Relaxed surfaces of MgSc2O4 (Fd-3m)

Miller indices refer to the conventional cell with roughly a = 8.7 Å. A slab's termination, or an adsorbate's site, needn't be the most stable one. Unless it was free, the lattice is the bulk crystal's, which may come from another functional.

A (310) slab (16 Mg, 64 O and 32 Sc atoms), relaxed in r2SCAN:
112
Lattice="8.7459 0 0 0 13.8284 0 0 0 26.0605" pbc="T T F"
O 6.218 5.355 7.517
O 2.463 5.741 7.469
Sc 4.471 5.983 7.781
O 0.073 0.771 8.133
Sc 1.898 0.822 8.324
O 4.049 0.811 8.312
Sc 2.105 7.576 8.262
O 4.258 7.949 8.288
O 0.146 7.742 8.399
Mg 1.461 4.422 8.478
O 2.071 9.575 8.935
O 6.56 9.811 8.934
Mg 4.009 9.959 8.893
O 2.257 2.734 8.959
Sc 4.454 2.675 8.998
Sc 8.646 9.676 8.995
O 6.405 2.761 9.052
Sc 6.642 4.71 9.309
Mg 7.637 1.336 9.523
O 4.405 4.811 9.46
O 8.631 11.589 9.595
O 8.727 4.87 9.651
Mg 5.697 8.209 9.684
O 4.492 11.716 9.652
Sc 6.657 11.702 9.687
Sc 4.312 13.746 10.084
O 2.188 0.082 10.219
O 2.105 6.975 10.215
O 6.668 6.699 10.306
Sc 8.713 6.876 10.261
O 6.433 13.689 10.275
O 4.27 1.967 10.886
O 0.023 8.925 10.899
O 4.263 9.115 10.92
Mg 1.05 12.422 10.94
Sc 2.196 2.06 11.039
Mg 3.297 5.515 11.001
Sc 2.112 8.986 10.993
O 0.085 2.082 11.117
Sc 8.706 4.107 11.634
O 6.648 4.209 11.615
O 2.104 4.042 11.691
O 2.224 10.942 11.726
Sc 4.326 11.118 11.713
O 6.461 11.184 11.653
O 4.406 13.107 12.201
Mg 5.456 2.774 12.32
Sc 6.541 6.125 12.299
O 8.662 6.143 12.252
Sc 6.503 13.206 12.303
O 4.446 6.288 12.423
Mg 7.627 9.696 12.383
O 8.635 13.198 12.443
O 2.089 1.486 13.043
O 6.462 8.194 13.017
Sc 4.38 8.298 13.002
O 2.252 8.373 12.961
O 6.625 1.307 13.1
Sc 0.007 1.382 13.058
O 0.073 3.392 13.638
O 4.262 10.311 13.618
Mg 1.083 6.906 13.74
Mg 3.254 13.813 13.678
O 4.289 3.537 13.809
Sc 2.168 3.555 13.762
Sc 2.13 10.302 13.757
O 0.033 10.401 13.859
Sc 8.699 12.39 14.347
O 6.597 12.566 14.335
O 2.275 5.471 14.446
Sc 4.333 5.573 14.426
O 6.477 5.638 14.37
O 2.088 12.325 14.407
O 4.458 7.598 14.944
Sc 6.569 7.62 15.022
O 8.636 0.565 15.14
Sc 6.485 0.693 15.068
Mg 7.67 4.165 15.06
Mg 5.422 11.087 15.121
O 4.396 0.754 15.162
O 8.643 7.713 15.175
O 6.478 2.705 15.845
Sc 4.34 2.804 15.799
O 2.295 2.981 15.755
O 6.56 9.598 15.842
O 2.06 9.82 15.785
Sc 8.685 9.762 15.977
Mg 1.324 1.471 16.377
O 4.354 4.81 16.41
O 0.119 11.793 16.408
Sc 2.284 11.806 16.374
Mg 3.264 8.344 16.538
O 4.258 11.919 16.466
O 0.032 4.869 16.6
Sc 2.269 4.97 16.752
O 2.032 6.919 17.009
Sc 4.273 0.003 17.066
O 6.444 0.105 17.125
O 6.63 6.946 17.102
Sc 0.082 7.005 17.063
O 2.187 13.697 17.126
Mg 8.382 13.549 17.168
Mg 5.834 5.258 17.583
O 4.519 1.938 17.661
Sc 6.27 8.857 17.736
O 8.422 8.869 17.748
O 8.631 1.731 17.772
Sc 6.478 2.103 17.798
O 4.446 8.909 17.927
Sc 0.098 3.697 18.28
O 1.845 4.325 18.544
O 6.836 3.939 18.592

A (311) slab (16 Mg, 64 O and 32 Sc atoms), relaxed in r2SCAN:
112
Lattice="10.7115 0 0 3.5705 11.842 0 0 0 25.4479" pbc="T T F"
Sc 6.445 6.132 7.565
O 7.195 4.487 8.033
O 7.983 7.078 8.036
O 6.314 1.37 8.077
O 9.051 10.098 8.067
O 1.103 1.297 8.189
O 2.797 7.226 8.162
O 3.748 10.197 8.335
O 1.952 4.238 8.354
Sc 10.248 11.447 8.627
Mg 11.737 7.794 8.726
Mg 10.042 1.794 8.751
Sc 8.876 5.39 8.841
Sc 2.705 2.334 8.858
Sc 3.416 5.439 8.887
Sc 4.297 8.4 8.891
Sc 5.39 11.362 8.872
Mg 6.261 2.957 9.062
O 5.308 6.476 9.117
Mg 8.04 8.877 9.059
O 4.363 3.619 9.441
O 9.798 3.624 9.44
O 10.62 6.34 9.44
O 6.095 9.386 9.44
O 8.852 0.472 9.482
O 3.395 0.586 9.503
O 11.615 9.542 9.501
Sc 13.312 10.571 9.993
Sc 11.597 4.519 10.051
O 1.848 2.779 10.717
O 2.65 5.574 10.723
O 8.149 5.614 10.685
O 3.599 8.687 10.725
O 4.453 11.466 10.713
O 9.884 11.553 10.75
O 7.211 2.738 10.883
O 8.97 8.531 10.871
Mg 6.234 6.197 11.042
Mg 4.434 0.275 11.119
Sc 7.973 0.818 11.324
Sc 10.672 9.721 11.317
Sc 3.6 3.731 11.42
Sc 8.926 3.751 11.439
Sc 9.833 6.73 11.427
Sc 5.345 9.72 11.422
Mg 0.935 1.319 11.81
Mg 2.655 7.286 11.815
O 10.651 4.857 11.916
O 12.384 10.811 11.91
O 9.709 1.934 12.059
O 5.287 4.791 12.128
O 11.46 7.835 12.075
O 6.215 7.892 12.123
O 4.482 2.025 12.163
O 7.065 10.638 12.16
Sc 6.26 2.973 12.743
Sc 8.022 8.869 12.705
O 7.217 1.204 13.288
O 8.067 3.949 13.325
O 8.995 7.051 13.319
O 9.8 9.817 13.285
O 2.822 4.007 13.373
O 4.573 9.908 13.389
O 1.898 1.031 13.538
O 3.631 6.985 13.532
Mg 11.627 4.556 13.633
Mg 13.347 10.523 13.638
Sc 8.937 2.122 14.026
Sc 4.449 5.112 14.021
Sc 5.356 8.09 14.009
Sc 10.682 8.111 14.028
Sc 3.61 2.121 14.131
Sc 6.309 11.024 14.124
Mg 9.848 11.567 14.329
Mg 8.048 5.645 14.406
O 5.312 3.311 14.577
O 7.071 9.104 14.565
O 4.398 0.289 14.697
O 9.829 0.376 14.735
O 10.683 3.155 14.723
O 11.632 6.268 14.725
O 12.434 9.063 14.731
O 6.133 6.228 14.763
Sc 2.685 7.323 15.397
Sc 0.97 1.271 15.455
O 2.667 2.3 15.947
O 10.887 11.256 15.945
O 8.187 2.456 16.007
O 3.662 5.502 16.008
O 4.484 8.218 16.008
O 9.919 8.223 16.007
O 5.43 11.37 15.966
O 8.974 5.366 16.331
Mg 6.242 2.965 16.389
Mg 8.021 8.885 16.386
Sc 8.892 0.48 16.576
Sc 9.985 3.442 16.557
Sc 10.865 6.403 16.561
Sc 5.406 6.451 16.607
Sc 11.577 9.508 16.59
Mg 2.545 4.048 16.722
Mg 4.24 10.048 16.697
Sc 4.034 0.395 16.821
O 10.534 1.645 17.113
O 12.33 7.604 17.094
O 11.485 4.616 17.286
O 13.179 10.545 17.259
O 5.231 1.744 17.381
O 6.299 4.764 17.412
O 7.087 7.355 17.415
O 7.968 10.472 17.371
Sc 7.837 5.71 17.883
